Relaxed structures from a DFT study of a Ga dangling bond (backed by three As) near the interface of HfO2 on GaAs(110)

They can include metastable forms and reference structures, such as a clean host or a free molecule. Learned potentials proposed many of the starting structures, and made any amorphous part.

A reaction's end (As48FGa48H4Hf39O78, net moment 1 μB), relaxed in r2SCAN:
218
Lattice="11.3358 0 0 0 12.0234 0 -0.0142 0.5917 27.5038" pbc="T T T"
Ga 8.302 2.186 0.073
As 1.266 0.084 0.292
As 1.335 4.059 0.422
As 7.021 4.318 0.387
Ga 2.78 2.05 0.465
Ga 8.722 10.362 0.479
Ga 8.549 6.209 0.641
Ga 2.675 10.13 0.569
As 1.297 8.07 0.711
As 7.346 8.321 0.66
Ga 2.666 6.034 0.776
Ga 5.883 0.159 2.178
As 9.852 2.159 2.207
Ga 0.056 0.215 2.412
As 4.342 2.104 2.369
As 4.329 10.23 2.366
Ga 11.333 4.079 2.46
Ga 5.694 4.166 2.469
As 4.346 6.195 2.495
Ga 5.719 8.23 2.512
As 9.982 6.136 2.578
As 9.989 10.242 2.552
Ga 11.289 8.197 2.701
As 7.098 0.16 4.342
Ga 8.542 2.139 4.312
As 1.463 0.198 4.431
Ga 2.942 2.149 4.413
As 1.49 4.144 4.405
Ga 2.901 10.228 4.407
As 7.113 4.134 4.454
Ga 2.884 6.177 4.484
Ga 8.496 6.151 4.515
As 7.127 8.191 4.501
Ga 8.524 10.216 4.502
As 1.498 8.2 4.557
As 9.951 2.172 6.343
Ga 5.71 0.167 6.37
Ga 0.052 4.166 6.398
As 4.278 10.201 6.434
Ga 0.044 0.182 6.457
As 4.292 2.16 6.453
Ga 5.7 4.162 6.465
As 4.3 6.177 6.486
As 9.961 6.172 6.47
Ga 0.04 8.187 6.531
Ga 5.696 8.198 6.483
As 9.967 10.194 6.485
Ga 8.533 2.177 8.36
As 1.476 4.183 8.384
Ga 2.854 10.207 8.449
As 7.133 12.181 8.363
Ga 2.862 2.159 8.46
As 7.109 4.174 8.462
Ga 2.885 6.187 8.499
Ga 8.529 6.181 8.467
As 1.464 8.179 8.515
As 7.115 8.198 8.476
Ga 8.562 10.184 8.499
As 1.428 12.199 8.491
As 9.989 2.2 10.338
Ga 5.689 12.188 10.34
Ga 0.077 4.196 10.37
As 4.252 2.152 10.475
Ga 5.643 4.174 10.451
As 4.275 6.205 10.524
As 9.946 6.17 10.458
Ga 0.067 8.141 10.535
Ga 5.662 8.232 10.46
As 4.215 10.215 10.47
As 10.009 10.158 10.508
Ga 0.034 12.205 10.545
As 7.286 12.186 12.206
Ga 8.504 2.279 12.255
As 1.531 4.173 12.334
As 7.037 4.191 12.447
Ga 8.394 6.211 12.365
As 7.036 8.229 12.459
Ga 8.578 10.125 12.497
Ga 2.748 10.209 12.498
Ga 2.913 2.131 12.576
As 1.464 8.115 12.573
As 1.373 12.23 12.64
Ga 2.981 6.145 12.656
Ga 5.675 12.109 13.928
As 10.024 2.341 14.205
Ga -0.006 4.501 14.154
As 9.672 6.239 14.416
Ga 11.179 8.195 14.418
As 4.166 10.232 14.41
Ga 5.692 4.164 14.535
Ga 5.654 8.246 14.512
As 4.341 2.067 14.558
Ga 11.126 12.23 14.633
As 9.796 10.195 14.675
As 4.302 6.187 14.754
H 8.974 2.402 15.296
O 1.17 5.064 15.425
O 6.498 11.707 15.584
H 6.608 8.474 15.726
O 7.012 4.131 15.963
O 0.398 8.026 16.313
O 0.075 0.732 16.513
Hf 4.358 11.953 16.612
Hf 8.315 5.628 16.742
Hf 1.55 6.262 16.837
O 8.65 7.907 17.211
O 9.045 3.832 17.315
Hf 10.232 9.078 17.325
O 6.514 6.306 17.441
Hf 7.221 11.627 17.377
O 3.075 1.214 17.471
O 5.842 1.213 17.466
O 2.727 10.774 17.469
Hf 10.379 2.352 17.646
Hf 6.906 2.886 17.644
O 3.224 7.503 17.625
O 8.523 1.324 17.708
O 2.87 4.934 17.731
O 5.075 3.806 17.849
O 5.367 10.526 17.752
O 8.963 10.667 17.811
O 0.203 5.539 18.039
Hf 4.621 5.954 18.033
Hf 1.289 12.21 18.062
O 1.07 2.486 18.201
Hf 3.207 3.035 18.399
Hf 3.699 9.314 18.463
O 8.707 5.972 18.745
O 0.065 10.44 18.656
Hf 7.409 7.589 18.93
O 10.635 7.955 19.042
O 10.803 0.954 19.132
O 5.264 7.771 19.225
O 7.228 11.81 19.484
Hf 10.539 5.949 19.649
Hf 9.304 11.725 19.59
O 7.113 3.246 19.679
O 10.397 3.481 19.67
O 2.148 9.087 19.847
O 7.677 9.291 19.894
O 1.925 0.697 19.99
O 4.858 5.231 20.018
O 4.334 2.161 20.064
O 2.241 3.753 20.059
O 4.201 10.383 20.202
Hf 0.697 2.429 20.429
Hf 0.158 9.182 20.358
Hf 6.264 10.504 20.653
O 7.232 6.82 20.818
Hf 8.75 3.412 20.922
O 8.907 1.271 20.963
O 0.664 6.384 21.04
Hf 5.487 3.465 21.051
O 10.122 10.629 21.068
O 9.383 5.3 21.228
Hf 3.471 0.619 21.268
Hf 5.248 6.824 21.263
O 3.271 7.081 21.449
Hf 2.289 5.162 21.564
O 5.408 12.123 21.633
O 10.049 8.062 21.653
Hf 3.117 9.177 21.723
O 5.281 8.848 21.865
O 0.142 1.288 22.071
O 0.869 3.713 22.103
O 7.195 4.339 22.133
O 1.131 8.935 22.221
O 4.064 4.245 22.311
O 7.54 10.882 22.335
O 2.875 1.861 22.638
Hf 8.148 6.266 22.586
O 3.04 11.061 22.563
Hf 9.189 9.588 22.715
O 5.909 2.322 22.783
O 9.307 2.998 22.845
Hf 9.643 0.902 22.85
Hf 0.19 7.254 23.033
O 5.838 6.521 23.177
O 7.737 8.275 23.307
O 1.767 5.911 23.368
Hf 6.258 12.269 23.422
O 9.969 6.084 23.605
Hf 0.914 2.439 23.721
O 10.033 11.15 23.782
Hf 5.803 8.636 23.91
O 3.53 8.825 23.93
Hf 7.581 3.191 24.008
O 7.911 1.143 24.06
Hf 4.207 3.003 24.137
O 10.238 8.616 24.165
O 5.539 10.59 24.298
O 4.592 0.917 24.52
O 7.806 5.333 24.487
O 10.697 1.458 24.605
Hf 3.401 11.369 24.552
O 1.714 12.444 24.675
O 2.344 3.254 24.833
O 3.983 5.037 24.806
O 0.14 4.262 24.885
O 5.951 3.56 25.071
O 0.864 7.291 25.151
Hf 2.01 5.277 25.266
Hf 5.794 5.679 25.271
O 0.955 9.887 25.314
Hf 9.783 5.117 25.368
Hf 11.294 11.686 25.373
O 5.746 7.647 25.578
Hf 2.538 8.549 25.64
O 8.824 3.37 25.787
Hf 10.731 8.59 26.058
O 3.419 10.304 26.312
O 3.091 6.798 26.4
F 4.007 2.612 26.582
O 9.734 6.81 26.57
O 10.014 10.442 26.594
H 6.445 8.842 26.96
H 5.312 5.446 27.185
As 7.062 0.669 27.476

A reaction's end (As48Ga48H3Hf39O78, net moment 1 μB), relaxed in r2SCAN:
216
Lattice="11.3358 0 0 0 12.0234 0 -0.0142 0.5917 27.5038" pbc="T T T"
Ga 8.212 2.274 0.116
As 1.212 0.102 0.284
Ga 2.783 2.089 0.344
As 6.896 4.375 0.286
As 1.227 4.082 0.421
Ga 8.686 10.376 0.474
Ga 8.488 6.175 0.619
As 7.319 8.329 0.648
Ga 2.642 10.163 0.57
As 1.277 8.092 0.717
Ga 2.589 6.03 0.8
Ga 5.835 0.197 2.182
As 9.801 2.188 2.203
As 4.288 2.139 2.348
Ga 0 0.24 2.401
Ga 5.652 4.188 2.407
As 4.294 10.255 2.365
Ga 11.267 4.115 2.48
As 4.295 6.21 2.494
Ga 5.675 8.247 2.496
As 9.916 6.167 2.569
As 9.943 10.259 2.553
Ga 11.24 8.212 2.699
As 7.057 0.181 4.343
Ga 8.496 2.166 4.308
As 1.424 0.225 4.415
Ga 2.915 2.172 4.408
As 1.453 4.163 4.404
As 7.063 4.159 4.42
Ga 2.857 10.25 4.4
Ga 2.844 6.196 4.487
Ga 8.446 6.174 4.512
As 7.074 8.21 4.497
Ga 8.476 10.23 4.5
As 1.456 8.219 4.553
As 9.915 2.191 6.337
Ga 0.011 0.201 6.445
Ga 5.675 0.185 6.371
Ga 0.018 4.184 6.396
Ga 5.669 4.178 6.446
As 4.238 10.221 6.43
As 4.258 2.178 6.459
As 4.266 6.192 6.486
As 9.925 6.19 6.463
Ga 0.004 8.204 6.529
Ga 5.654 8.217 6.482
As 9.932 10.212 6.481
Ga 8.505 2.192 8.356
As 1.447 4.196 8.384
As 7.081 4.189 8.449
Ga 2.824 10.223 8.448
As 7.105 12.195 8.364
As 1.398 0.191 8.485
Ga 2.836 2.174 8.466
Ga 2.856 6.199 8.5
Ga 8.501 6.196 8.463
As 1.436 8.193 8.512
As 7.087 8.213 8.473
Ga 8.535 10.199 8.499
As 9.966 2.211 10.335
Ga 5.668 12.199 10.343
Ga 0.055 4.207 10.371
Ga 5.624 4.185 10.443
As 4.232 2.163 10.481
As 4.256 6.216 10.524
As 9.924 6.182 10.456
Ga 0.046 8.152 10.534
Ga 5.643 8.244 10.459
As 4.194 10.226 10.469
As 9.988 10.169 10.51
Ga 0.014 12.217 10.542
As 7.27 12.192 12.211
Ga 8.49 2.284 12.255
As 1.516 4.178 12.336
As 7.025 4.2 12.441
Ga 8.38 6.221 12.364
As 7.02 8.238 12.462
Ga 8.565 10.131 12.502
Ga 2.735 10.219 12.498
Ga 2.906 2.139 12.586
As 1.452 8.123 12.571
As 1.361 12.24 12.639
Ga 2.967 6.151 12.654
Ga 5.669 12.112 13.939
As 10.011 2.337 14.207
Ga 11.317 4.497 14.156
As 9.668 6.245 14.413
Ga 11.177 8.199 14.42
As 4.152 10.237 14.415
Ga 5.692 4.169 14.53
Ga 5.645 8.254 14.517
As 4.337 2.074 14.574
Ga 11.124 12.23 14.631
As 9.79 10.196 14.685
As 4.294 6.191 14.758
H 8.956 2.393 15.292
O 1.155 5.05 15.436
O 6.492 11.69 15.597
H 6.595 8.482 15.734
O 7.028 4.136 15.957
O 0.409 8.02 16.317
O 0.088 0.728 16.518
Hf 4.377 11.937 16.622
Hf 8.335 5.625 16.739
Hf 1.571 6.258 16.827
O 8.669 7.903 17.22
O 9.076 3.83 17.309
Hf 10.25 9.073 17.334
O 6.537 6.312 17.436
Hf 7.243 11.623 17.384
O 3.091 1.198 17.477
O 5.865 1.206 17.47
O 2.741 10.76 17.485
Hf 10.4 2.341 17.649
Hf 6.934 2.877 17.619
O 3.244 7.499 17.637
O 8.54 1.321 17.691
O 2.898 4.926 17.712
O 5.384 10.521 17.779
O 8.989 10.667 17.819
O 5.103 3.791 17.858
Hf 4.645 5.954 18.015
O 0.244 5.541 18.055
Hf 1.303 12.199 18.064
O 1.09 2.475 18.209
Hf 3.218 3.03 18.386
Hf 3.715 9.305 18.482
O 0.08 10.428 18.678
O 8.724 5.96 18.751
Hf 7.431 7.581 18.937
O 10.819 0.944 19.138
O 10.642 7.947 19.058
O 5.289 7.773 19.239
O 7.258 11.804 19.493
Hf 10.555 5.941 19.648
Hf 9.333 11.704 19.608
O 7.173 3.23 19.659
O 10.431 3.472 19.685
O 2.165 9.075 19.868
O 7.709 9.287 19.892
O 1.94 0.679 19.992
O 4.354 2.144 20.044
O 4.933 5.239 19.981
O 2.265 3.755 20.058
O 4.211 10.381 20.225
Hf 0.732 2.416 20.446
Hf 0.174 9.161 20.377
Hf 6.288 10.488 20.652
O 7.262 6.83 20.836
Hf 8.789 3.4 20.938
O 8.943 1.258 20.981
Hf 5.544 3.457 20.96
O 0.681 6.385 21.05
O 10.142 10.606 21.089
Hf 3.504 0.585 21.243
O 9.42 5.29 21.239
Hf 5.271 6.799 21.27
O 3.298 7.069 21.456
Hf 2.274 5.167 21.566
O 5.437 12.11 21.623
O 10.054 8.036 21.687
Hf 3.133 9.165 21.748
O 5.3 8.83 21.884
O 0.178 1.282 22.097
O 0.914 3.691 22.129
O 7.228 4.341 22.124
O 4.123 4.285 22.238
O 1.149 8.919 22.239
O 7.54 10.854 22.345
O 2.91 1.867 22.59
Hf 8.191 6.263 22.59
O 3.067 11.061 22.578
O 5.946 2.318 22.709
Hf 9.203 9.575 22.741
Hf 9.68 0.899 22.873
O 9.331 2.995 22.863
Hf 0.211 7.245 23.071
O 5.885 6.504 23.188
O 7.752 8.267 23.349
O 1.795 5.887 23.394
Hf 6.271 12.273 23.417
O 10.009 6.043 23.63
Hf 0.973 2.406 23.766
O 10.032 11.142 23.802
Hf 4.242 3.045 23.945
Hf 5.811 8.648 23.922
O 3.54 8.815 23.947
Hf 7.609 3.186 24.017
O 7.922 1.14 24.058
O 10.265 8.598 24.18
O 5.547 10.602 24.313
O 4.601 0.961 24.502
O 7.824 5.322 24.494
O 10.726 1.447 24.62
Hf 3.425 11.386 24.567
O 1.726 12.437 24.671
O 4.019 5.042 24.78
O 2.468 3.18 24.887
O 0.212 4.201 24.888
O 5.925 3.521 25.029
Hf 5.83 5.681 25.206
O 0.886 7.27 25.174
Hf 2.05 5.241 25.3
O 0.964 9.87 25.33
Hf 9.847 5.078 25.393
Hf 11.305 11.663 25.402
O 5.685 7.618 25.571
Hf 2.554 8.534 25.67
O 8.832 3.373 25.795
Hf 10.729 8.57 26.088
O 3.418 10.313 26.317
O 3.112 6.762 26.432
O 9.728 6.791 26.564
O 9.998 10.421 26.594
H 6.399 8.904 26.96
As 7.033 0.711 27.49

A reaction's end (As48FGa48H3Hf39O78), relaxed in r2SCAN:
217
Lattice="11.3358 0 0 0 12.0234 0 -0.0142 0.5917 27.5038" pbc="T T T"
Ga 8.215 2.278 0.095
As 1.254 0.093 0.288
As 6.917 4.388 0.279
As 1.315 4.063 0.43
Ga 2.773 2.054 0.462
Ga 8.704 10.384 0.472
Ga 8.509 6.181 0.631
As 7.342 8.332 0.648
Ga 2.669 10.144 0.577
As 1.282 8.089 0.718
Ga 2.627 6.047 0.805
Ga 5.867 0.178 2.173
As 9.818 2.183 2.191
Ga 0.024 0.242 2.4
As 4.331 2.127 2.362
Ga 5.68 4.198 2.395
As 4.317 10.248 2.371
Ga 11.303 4.093 2.469
As 4.325 6.218 2.501
Ga 5.708 8.248 2.499
As 9.969 10.261 2.547
As 9.955 6.151 2.563
Ga 11.259 8.211 2.701
As 7.081 0.177 4.339
Ga 8.52 2.162 4.301
As 1.441 0.219 4.419
Ga 2.926 2.167 4.406
As 1.472 4.16 4.404
As 7.082 4.152 4.415
Ga 2.876 10.245 4.403
Ga 2.864 6.195 4.488
Ga 8.477 6.161 4.505
As 7.112 8.204 4.494
Ga 8.505 10.232 4.498
As 1.474 8.216 4.554
As 9.931 2.187 6.336
Ga 0.026 0.198 6.449
Ga 5.693 0.18 6.365
As 4.277 2.174 6.447
Ga 0.034 4.178 6.397
Ga 5.687 4.176 6.441
As 4.259 10.215 6.429
As 4.285 6.19 6.484
As 9.942 6.184 6.463
Ga 0.02 8.199 6.529
Ga 5.68 8.212 6.476
As 9.951 10.208 6.482
Ga 8.518 2.188 8.354
As 1.462 4.192 8.382
As 7.093 4.184 8.447
Ga 2.839 10.217 8.446
As 7.117 12.191 8.36
As 1.413 0.186 8.485
Ga 2.85 2.17 8.456
Ga 2.872 6.196 8.497
Ga 8.514 6.191 8.462
As 1.45 8.188 8.511
As 7.1 8.208 8.472
Ga 8.548 10.195 8.497
As 9.976 2.208 10.333
Ga 5.678 12.195 10.339
Ga 0.065 4.202 10.369
Ga 5.634 4.181 10.443
As 4.242 2.159 10.473
As 4.265 6.211 10.522
As 9.933 6.176 10.455
Ga 0.055 8.147 10.532
Ga 5.652 8.239 10.458
As 4.203 10.222 10.468
As 9.997 10.165 10.507
Ga 0.023 12.213 10.541
As 7.277 12.189 12.206
Ga 8.496 2.281 12.253
As 1.52 4.174 12.335
As 7.028 4.195 12.443
Ga 8.386 6.215 12.364
As 7.027 8.233 12.46
Ga 8.571 10.127 12.498
Ga 2.74 10.214 12.497
Ga 2.907 2.135 12.576
As 1.457 8.117 12.57
As 1.364 12.235 12.638
Ga 2.973 6.146 12.653
Ga 5.671 12.11 13.93
As 10.01 2.337 14.209
Ga 11.321 4.496 14.158
As 9.667 6.24 14.415
Ga 11.178 8.194 14.419
As 4.158 10.234 14.411
Ga 5.69 4.165 14.536
Ga 5.646 8.246 14.514
As 4.337 2.068 14.562
Ga 11.124 12.23 14.633
As 9.795 10.193 14.678
As 4.292 6.186 14.756
H 8.947 2.392 15.287
O 1.161 5.05 15.434
O 6.493 11.704 15.588
H 6.598 8.473 15.73
O 7.014 4.13 15.966
O 0.404 8.019 16.314
O 0.085 0.731 16.516
Hf 4.365 11.948 16.614
Hf 8.321 5.622 16.742
Hf 1.563 6.255 16.833
O 8.659 7.901 17.213
O 9.053 3.826 17.315
Hf 10.24 9.071 17.326
O 6.522 6.302 17.448
Hf 7.228 11.623 17.378
O 3.086 1.209 17.478
O 5.851 1.21 17.471
O 2.732 10.769 17.477
Hf 10.39 2.348 17.646
Hf 6.915 2.882 17.647
O 3.238 7.497 17.634
O 8.534 1.319 17.711
O 2.881 4.927 17.732
O 5.373 10.521 17.757
O 8.969 10.66 17.808
O 5.086 3.803 17.856
O 0.225 5.539 18.049
Hf 4.63 5.947 18.04
Hf 1.299 12.21 18.065
O 1.082 2.484 18.205
Hf 3.22 3.031 18.406
Hf 3.706 9.31 18.468
O 8.721 5.965 18.747
O 0.063 10.439 18.666
Hf 7.424 7.58 18.932
O 10.64 7.952 19.048
O 10.816 0.951 19.133
O 5.276 7.76 19.241
O 7.241 11.8 19.486
Hf 9.321 11.714 19.585
O 7.12 3.24 19.684
O 10.408 3.475 19.667
Hf 10.555 5.946 19.654
O 2.152 9.084 19.853
O 7.689 9.281 19.899
O 1.939 0.695 19.993
O 4.86 5.225 20.03
O 4.347 2.158 20.074
O 2.256 3.75 20.068
O 4.215 10.36 20.208
Hf 0.709 2.427 20.43
Hf 0.163 9.177 20.365
Hf 6.277 10.496 20.654
O 7.246 6.813 20.823
Hf 8.762 3.4 20.918
O 8.92 1.261 20.958
Hf 5.5 3.458 21.067
O 0.679 6.378 21.051
O 10.126 10.622 21.077
O 9.401 5.288 21.228
Hf 3.48 0.62 21.276
Hf 5.26 6.82 21.261
O 3.286 7.077 21.464
Hf 2.302 5.156 21.579
O 5.413 12.105 21.638
O 10.051 8.048 21.665
Hf 3.123 9.172 21.73
O 5.29 8.839 21.885
O 0.16 1.281 22.07
O 0.877 3.711 22.107
O 7.216 4.329 22.137
O 1.136 8.932 22.225
O 4.082 4.245 22.339
O 7.543 10.866 22.342
O 2.886 1.862 22.644
Hf 8.178 6.261 22.58
O 3.045 11.058 22.564
Hf 9.196 9.576 22.726
Hf 9.662 0.885 22.842
O 5.922 2.304 22.779
O 9.328 2.984 22.838
Hf 0.207 7.25 23.048
O 5.86 6.502 23.185
O 7.742 8.266 23.328
O 1.789 5.906 23.385
Hf 6.267 12.261 23.424
O 9.991 6.073 23.61
Hf 0.921 2.437 23.724
O 10.042 11.139 23.784
Hf 5.805 8.644 23.92
O 3.53 8.839 23.944
Hf 7.614 3.173 24.01
O 7.928 1.128 24.053
Hf 4.215 2.983 24.153
O 10.253 8.607 24.172
O 5.552 10.587 24.318
O 4.597 0.906 24.52
O 7.822 5.335 24.478
O 10.705 1.45 24.6
Hf 3.401 11.355 24.558
O 1.724 12.441 24.679
O 2.351 3.26 24.83
O 0.149 4.257 24.894
O 4.002 5.027 24.877
O 5.97 3.562 25.039
Hf 5.821 5.683 25.199
O 0.878 7.286 25.166
Hf 2.011 5.274 25.29
O 0.966 9.884 25.322
Hf 9.795 5.117 25.38
Hf 11.301 11.68 25.379
O 5.686 7.624 25.574
Hf 2.55 8.541 25.666
O 8.824 3.377 25.787
Hf 10.732 8.59 26.073
O 3.423 10.304 26.325
O 3.101 6.789 26.438
F 4.009 2.616 26.573
O 9.739 6.811 26.573
O 10.013 10.444 26.594
H 6.424 8.884 26.959
As 7.049 0.708 27.48
